Relaxed structures from a DFT study of Ru(CO)4 adsorbed on Ru(0001) precovered with 3.9 H per nm²

They can include metastable forms and reference structures, such as a clean host or a free molecule. Learned potentials proposed many of the starting structures, and made any amorphous part.

A slab (C4H4O4Ru65), relaxed in rev-vdW-DF2 with the first 32 atoms held:
77
Lattice="10.8425 0 0 -5.4212 9.3898 0 0 0 25" pbc="T T F"
Ru 0 1.565 6
Ru 2.711 1.565 6
Ru 5.421 1.565 6
Ru 8.132 1.565 6
Ru -1.355 3.912 6
Ru 1.355 3.912 6
Ru 4.066 3.912 6
Ru 6.777 3.912 6
Ru -2.711 6.26 6
Ru 0 6.26 6
Ru 2.711 6.26 6
Ru 5.421 6.26 6
Ru -4.066 8.607 6
Ru -1.355 8.607 6
Ru 1.355 8.607 6
Ru 4.066 8.607 6
Ru 1.355 0.783 8.138
Ru 4.066 0.783 8.138
Ru 6.777 0.783 8.138
Ru 9.487 0.783 8.138
Ru 0 3.13 8.138
Ru 2.711 3.13 8.138
Ru 5.421 3.13 8.138
Ru 8.132 3.13 8.138
Ru -1.355 5.477 8.138
Ru 1.355 5.477 8.138
Ru 4.066 5.477 8.138
Ru 6.777 5.477 8.138
Ru -2.711 7.825 8.138
Ru 0 7.825 8.138
Ru 2.711 7.825 8.138
Ru 5.421 7.825 8.138
Ru -2.703 6.259 10.238
Ru 0.003 1.563 10.272
Ru 2.723 1.574 10.276
Ru 5.422 1.575 10.272
Ru 8.144 1.558 10.251
Ru -1.342 3.91 10.255
Ru 1.364 3.906 10.256
Ru 4.074 3.906 10.263
Ru 6.785 3.914 10.258
Ru 0.006 6.241 10.281
Ru 2.716 6.261 10.275
Ru 5.431 6.253 10.257
Ru -4.059 8.598 10.267
Ru -1.351 8.61 10.252
Ru 1.367 8.597 10.267
Ru 4.077 8.599 10.256
Ru 9.5 0.742 12.307
Ru 1.335 0.776 12.34
Ru 6.804 0.753 12.332
Ru 1.371 5.494 12.328
Ru 4.059 5.501 12.339
Ru -2.707 7.824 12.33
Ru 2.723 7.839 12.319
Ru 5.435 7.859 12.304
Ru 4.037 0.758 12.351
Ru 0.026 3.125 12.431
Ru 2.702 3.112 12.357
Ru 8.151 3.116 12.369
Ru -1.371 5.514 12.382
Ru 6.768 5.512 12.383
Ru 0.002 7.803 12.356
Ru 5.477 3.126 12.514
H 4.048 2.377 13.427
H 1.357 7.053 13.431
H -1.338 8.578 13.435
H 1.32 2.37 13.477
C -1.279 3.906 13.751
C 6.633 2.227 14.076
C 5.609 5.101 14.085
O 6.653 1.07 14.511
O 4.532 5.573 14.483
Ru 7.12 4.001 14.664
O -1.521 4.109 14.958
C 6.572 3.83 16.486
O 6.177 3.663 17.556

A slab (C4H4O4Ru65), relaxed in rev-vdW-DF2 with the first 32 atoms held:
77
Lattice="10.8425 0 0 -5.4212 9.3898 0 0 0 25" pbc="T T F"
Ru 0 1.565 6
Ru 2.711 1.565 6
Ru 5.421 1.565 6
Ru 8.132 1.565 6
Ru -1.355 3.912 6
Ru 1.355 3.912 6
Ru 4.066 3.912 6
Ru 6.777 3.912 6
Ru -2.711 6.26 6
Ru 0 6.26 6
Ru 2.711 6.26 6
Ru 5.421 6.26 6
Ru -4.066 8.607 6
Ru -1.355 8.607 6
Ru 1.355 8.607 6
Ru 4.066 8.607 6
Ru 1.355 0.783 8.138
Ru 4.066 0.783 8.138
Ru 6.777 0.783 8.138
Ru 9.487 0.783 8.138
Ru 0 3.13 8.138
Ru 2.711 3.13 8.138
Ru 5.421 3.13 8.138
Ru 8.132 3.13 8.138
Ru -1.355 5.477 8.138
Ru 1.355 5.477 8.138
Ru 4.066 5.477 8.138
Ru 6.777 5.477 8.138
Ru -2.711 7.825 8.138
Ru 0 7.825 8.138
Ru 2.711 7.825 8.138
Ru 5.421 7.825 8.138
Ru 4.072 3.885 10.224
Ru 2.708 6.251 10.234
Ru 5.442 6.263 10.233
Ru 1.346 8.613 10.249
Ru -0.001 1.57 10.275
Ru 2.723 1.566 10.286
Ru 5.429 1.566 10.271
Ru 8.141 1.567 10.285
Ru -1.348 3.915 10.257
Ru 1.358 3.913 10.26
Ru 6.78 3.906 10.282
Ru -2.693 6.254 10.269
Ru 0.01 6.253 10.277
Ru -4.066 8.602 10.268
Ru -1.353 8.606 10.285
Ru 4.085 8.618 10.258
Ru 4.079 0.763 12.347
Ru 6.76 0.802 12.324
Ru 8.145 3.127 12.343
Ru -0.007 3.162 12.338
Ru -1.355 5.448 12.346
Ru 4.109 5.469 12.274
Ru 6.791 5.504 12.341
Ru -0.005 7.834 12.349
Ru 2.709 7.825 12.298
Ru 1.379 0.794 12.354
Ru 9.5 0.798 12.363
Ru 2.693 3.145 12.415
Ru 5.409 3.131 12.435
Ru 1.379 5.515 12.41
Ru -2.735 7.832 12.362
Ru 5.404 7.772 12.399
H 1.319 2.371 13.448
H -2.688 6.26 13.43
H -2.721 9.362 13.447
H 6.758 2.369 13.457
C 4.058 4.013 13.77
C 4.016 8.271 13.989
C 1.338 6.779 14.115
O 9.513 0.052 14.433
Ru 3.232 6.505 14.529
O 0.367 7.439 14.507
O 3.905 4.328 14.957
C 3.06 7.048 16.353
O 2.938 7.424 17.435

A slab (C4H4O4Ru65), relaxed in rev-vdW-DF2 with the first 32 atoms held:
77
Lattice="10.8425 0 0 -5.4212 9.3898 0 0 0 25" pbc="T T F"
Ru 0 1.565 6
Ru 2.711 1.565 6
Ru 5.421 1.565 6
Ru 8.132 1.565 6
Ru -1.355 3.912 6
Ru 1.355 3.912 6
Ru 4.066 3.912 6
Ru 6.777 3.912 6
Ru -2.711 6.26 6
Ru 0 6.26 6
Ru 2.711 6.26 6
Ru 5.421 6.26 6
Ru -4.066 8.607 6
Ru -1.355 8.607 6
Ru 1.355 8.607 6
Ru 4.066 8.607 6
Ru 1.355 0.783 8.138
Ru 4.066 0.783 8.138
Ru 6.777 0.783 8.138
Ru 9.487 0.783 8.138
Ru 0 3.13 8.138
Ru 2.711 3.13 8.138
Ru 5.421 3.13 8.138
Ru 8.132 3.13 8.138
Ru -1.355 5.477 8.138
Ru 1.355 5.477 8.138
Ru 4.066 5.477 8.138
Ru 6.777 5.477 8.138
Ru -2.711 7.825 8.138
Ru 0 7.825 8.138
Ru 2.711 7.825 8.138
Ru 5.421 7.825 8.138
Ru 8.139 1.56 10.247
Ru 1.361 3.909 10.25
Ru 5.431 6.25 10.249
Ru -2.703 6.258 10.235
Ru 0.002 1.566 10.273
Ru 2.726 1.578 10.269
Ru 5.422 1.576 10.278
Ru -1.337 3.907 10.266
Ru 4.073 3.906 10.262
Ru 6.785 3.914 10.257
Ru 0.007 6.244 10.284
Ru 2.716 6.262 10.274
Ru -4.058 8.6 10.271
Ru -1.352 8.611 10.252
Ru 1.367 8.599 10.267
Ru 4.078 8.6 10.261
Ru 1.35 0.802 12.341
Ru 6.803 0.751 12.334
Ru 9.495 0.756 12.322
Ru 2.675 3.109 12.337
Ru 1.371 5.484 12.327
Ru 4.061 5.5 12.337
Ru -2.699 7.816 12.334
Ru 2.714 7.833 12.321
Ru 5.438 7.839 12.317
Ru 4.028 0.765 12.35
Ru 0.052 3.127 12.412
Ru 8.15 3.117 12.369
Ru -1.374 5.517 12.381
Ru 6.769 5.511 12.38
Ru 0.001 7.806 12.356
Ru 5.476 3.127 12.52
H 0.001 0 13.424
H 4.028 2.367 13.42
H 1.354 7.048 13.43
H -1.343 8.578 13.435
C -1.273 3.902 13.732
C 6.626 2.232 14.081
C 5.614 5.106 14.088
O 6.649 1.074 14.514
O 4.536 5.578 14.484
Ru 7.126 4.006 14.662
O -1.506 4.095 14.943
C 6.606 3.846 16.494
O 6.236 3.693 17.575

A slab (C4H4O4Ru65), relaxed in rev-vdW-DF2 with the first 32 atoms held:
77
Lattice="10.8425 0 0 -5.4212 9.3898 0 0 0 25" pbc="T T F"
Ru 0 1.565 6
Ru 2.711 1.565 6
Ru 5.421 1.565 6
Ru 8.132 1.565 6
Ru -1.355 3.912 6
Ru 1.355 3.912 6
Ru 4.066 3.912 6
Ru 6.777 3.912 6
Ru -2.711 6.26 6
Ru 0 6.26 6
Ru 2.711 6.26 6
Ru 5.421 6.26 6
Ru -4.066 8.607 6
Ru -1.355 8.607 6
Ru 1.355 8.607 6
Ru 4.066 8.607 6
Ru 1.355 0.783 8.138
Ru 4.066 0.783 8.138
Ru 6.777 0.783 8.138
Ru 9.487 0.783 8.138
Ru 0 3.13 8.138
Ru 2.711 3.13 8.138
Ru 5.421 3.13 8.138
Ru 8.132 3.13 8.138
Ru -1.355 5.477 8.138
Ru 1.355 5.477 8.138
Ru 4.066 5.477 8.138
Ru 6.777 5.477 8.138
Ru -2.711 7.825 8.138
Ru 0 7.825 8.138
Ru 2.711 7.825 8.138
Ru 5.421 7.825 8.138
Ru 6.785 3.885 10.244
Ru 5.432 6.258 10.24
Ru 4.065 8.61 10.246
Ru 0.017 1.573 10.272
Ru 2.708 1.567 10.271
Ru 5.42 1.558 10.267
Ru 8.142 1.567 10.27
Ru -1.342 3.907 10.265
Ru 1.364 3.905 10.272
Ru 4.066 3.92 10.273
Ru -2.714 6.26 10.258
Ru 0.003 6.26 10.265
Ru 2.719 6.255 10.26
Ru -4.056 8.605 10.25
Ru -1.35 8.601 10.266
Ru 1.361 8.602 10.279
Ru 1.363 0.789 12.348
Ru 4.087 0.812 12.332
Ru 9.476 0.796 12.321
Ru 5.42 3.135 12.318
Ru 8.132 3.146 12.32
Ru 6.776 5.433 12.289
Ru -1.385 5.469 12.333
Ru 4.125 5.511 12.338
Ru 5.413 7.826 12.344
Ru 6.782 0.821 12.368
Ru -0.035 3.127 12.378
Ru 2.753 3.127 12.382
Ru 1.369 5.482 12.405
Ru -2.756 7.779 12.437
Ru -0.003 7.817 12.394
Ru 2.726 7.806 12.357
H 5.413 0.034 13.42
H 8.163 0.026 13.415
H -1.375 7.085 13.44
H 1.375 7.025 13.456
C 1.396 3.949 13.799
C -4.159 8.427 14.005
O 1.318 0.2 14.456
Ru 6.492 6.549 14.528
O 1.349 3.817 14.982
C 4.949 6.37 15.614
C -3.106 6.303 15.955
O 4.003 6.332 16.275
O -2.341 6.2 16.81

A slab (C4H4O4Ru65), relaxed in rev-vdW-DF2 with the first 32 atoms held:
77
Lattice="10.8425 0 0 -5.4212 9.3898 0 0 0 25" pbc="T T F"
Ru 0 1.565 6
Ru 2.711 1.565 6
Ru 5.421 1.565 6
Ru 8.132 1.565 6
Ru -1.355 3.912 6
Ru 1.355 3.912 6
Ru 4.066 3.912 6
Ru 6.777 3.912 6
Ru -2.711 6.26 6
Ru 0 6.26 6
Ru 2.711 6.26 6
Ru 5.421 6.26 6
Ru -4.066 8.607 6
Ru -1.355 8.607 6
Ru 1.355 8.607 6
Ru 4.066 8.607 6
Ru 1.355 0.783 8.138
Ru 4.066 0.783 8.138
Ru 6.777 0.783 8.138
Ru 9.487 0.783 8.138
Ru 0 3.13 8.138
Ru 2.711 3.13 8.138
Ru 5.421 3.13 8.138
Ru 8.132 3.13 8.138
Ru -1.355 5.477 8.138
Ru 1.355 5.477 8.138
Ru 4.066 5.477 8.138
Ru 6.777 5.477 8.138
Ru -2.711 7.825 8.138
Ru 0 7.825 8.138
Ru 2.711 7.825 8.138
Ru 5.421 7.825 8.138
Ru 2.726 1.543 10.244
Ru 1.357 3.908 10.214
Ru 0.013 1.567 10.259
Ru 5.419 1.559 10.256
Ru 8.134 1.563 10.277
Ru -1.346 3.898 10.257
Ru 4.083 3.914 10.258
Ru 6.789 3.905 10.289
Ru 0.012 6.248 10.267
Ru -2.7 6.252 10.271
Ru 2.706 6.258 10.257
Ru 5.422 6.25 10.269
Ru -4.062 8.609 10.256
Ru -1.351 8.607 10.278
Ru 1.36 8.611 10.269
Ru 4.064 8.601 10.287
Ru 9.489 0.767 12.332
Ru 5.441 3.128 12.336
Ru 8.121 3.139 12.34
Ru 2.693 3.152 12.319
Ru -1.378 5.484 12.325
Ru 4.069 5.489 12.343
Ru 6.774 5.463 12.338
Ru 2.727 7.827 12.335
Ru 5.418 7.815 12.342
Ru -0.022 7.853 12.331
Ru 1.333 0.759 12.412
Ru 4.086 0.792 12.42
Ru 6.749 0.791 12.35
Ru -0.021 3.131 12.386
Ru 1.373 5.48 12.395
Ru -2.715 7.798 12.363
H 8.128 0.02 13.417
H 5.421 4.702 13.426
H -1.399 7.029 13.439
H -4.106 8.557 13.445
C 2.758 1.64 13.729
C -0.431 3.348 14.387
C 1.308 5.768 14.528
Ru 1.505 3.814 14.6
O 2.523 1.852 14.936
O -1.424 3.27 15.042
O 1.211 6.774 15.143
C 1.313 4.016 16.518
O 1.156 4.169 17.645

A slab (H4Ru64), relaxed in rev-vdW-DF2 with the first 32 atoms held:
68
Lattice="10.8425 0 0 -5.4212 9.3898 0 0 0 25" pbc="T T F"
Ru 0 1.565 6
Ru 2.711 1.565 6
Ru 5.421 1.565 6
Ru 8.132 1.565 6
Ru -1.355 3.912 6
Ru 1.355 3.912 6
Ru 4.066 3.912 6
Ru 6.777 3.912 6
Ru -2.711 6.26 6
Ru 0 6.26 6
Ru 2.711 6.26 6
Ru 5.421 6.26 6
Ru -4.066 8.607 6
Ru -1.355 8.607 6
Ru 1.355 8.607 6
Ru 4.066 8.607 6
Ru 1.355 0.783 8.138
Ru 4.066 0.783 8.138
Ru 6.777 0.783 8.138
Ru 9.487 0.783 8.138
Ru 0 3.13 8.138
Ru 2.711 3.13 8.138
Ru 5.421 3.13 8.138
Ru 8.132 3.13 8.138
Ru -1.355 5.477 8.138
Ru 1.355 5.477 8.138
Ru 4.066 5.477 8.138
Ru 6.777 5.477 8.138
Ru -2.711 7.825 8.138
Ru 0 7.825 8.138
Ru 2.711 7.825 8.138
Ru 5.421 7.825 8.138
Ru -1.35 3.912 10.25
Ru 4.071 3.913 10.25
Ru 0.004 1.564 10.264
Ru 2.718 1.563 10.272
Ru 5.432 1.565 10.267
Ru 8.14 1.561 10.277
Ru 1.363 3.906 10.275
Ru 6.781 3.907 10.277
Ru -2.705 6.249 10.265
Ru 0.007 6.257 10.262
Ru 2.72 6.256 10.271
Ru 5.427 6.256 10.261
Ru -4.061 8.603 10.263
Ru -1.348 8.605 10.264
Ru 1.361 8.599 10.262
Ru 4.072 8.604 10.268
Ru 4.087 0.771 12.341
Ru 6.78 0.761 12.344
Ru 9.496 0.766 12.329
Ru -0.013 3.142 12.342
Ru 2.728 3.15 12.345
Ru 5.404 3.135 12.343
Ru 8.15 3.115 12.344
Ru -1.33 5.468 12.347
Ru 1.354 5.486 12.324
Ru 4.079 5.475 12.319
Ru 0.019 7.824 12.322
Ru 2.711 7.826 12.322
Ru 5.404 7.825 12.323
Ru 1.348 0.769 12.366
Ru 6.76 5.481 12.355
Ru -2.708 7.824 12.362
H 6.772 2.349 13.407
H 1.329 2.365 13.404
H -2.692 6.242 13.417
H -2.718 9.373 13.433
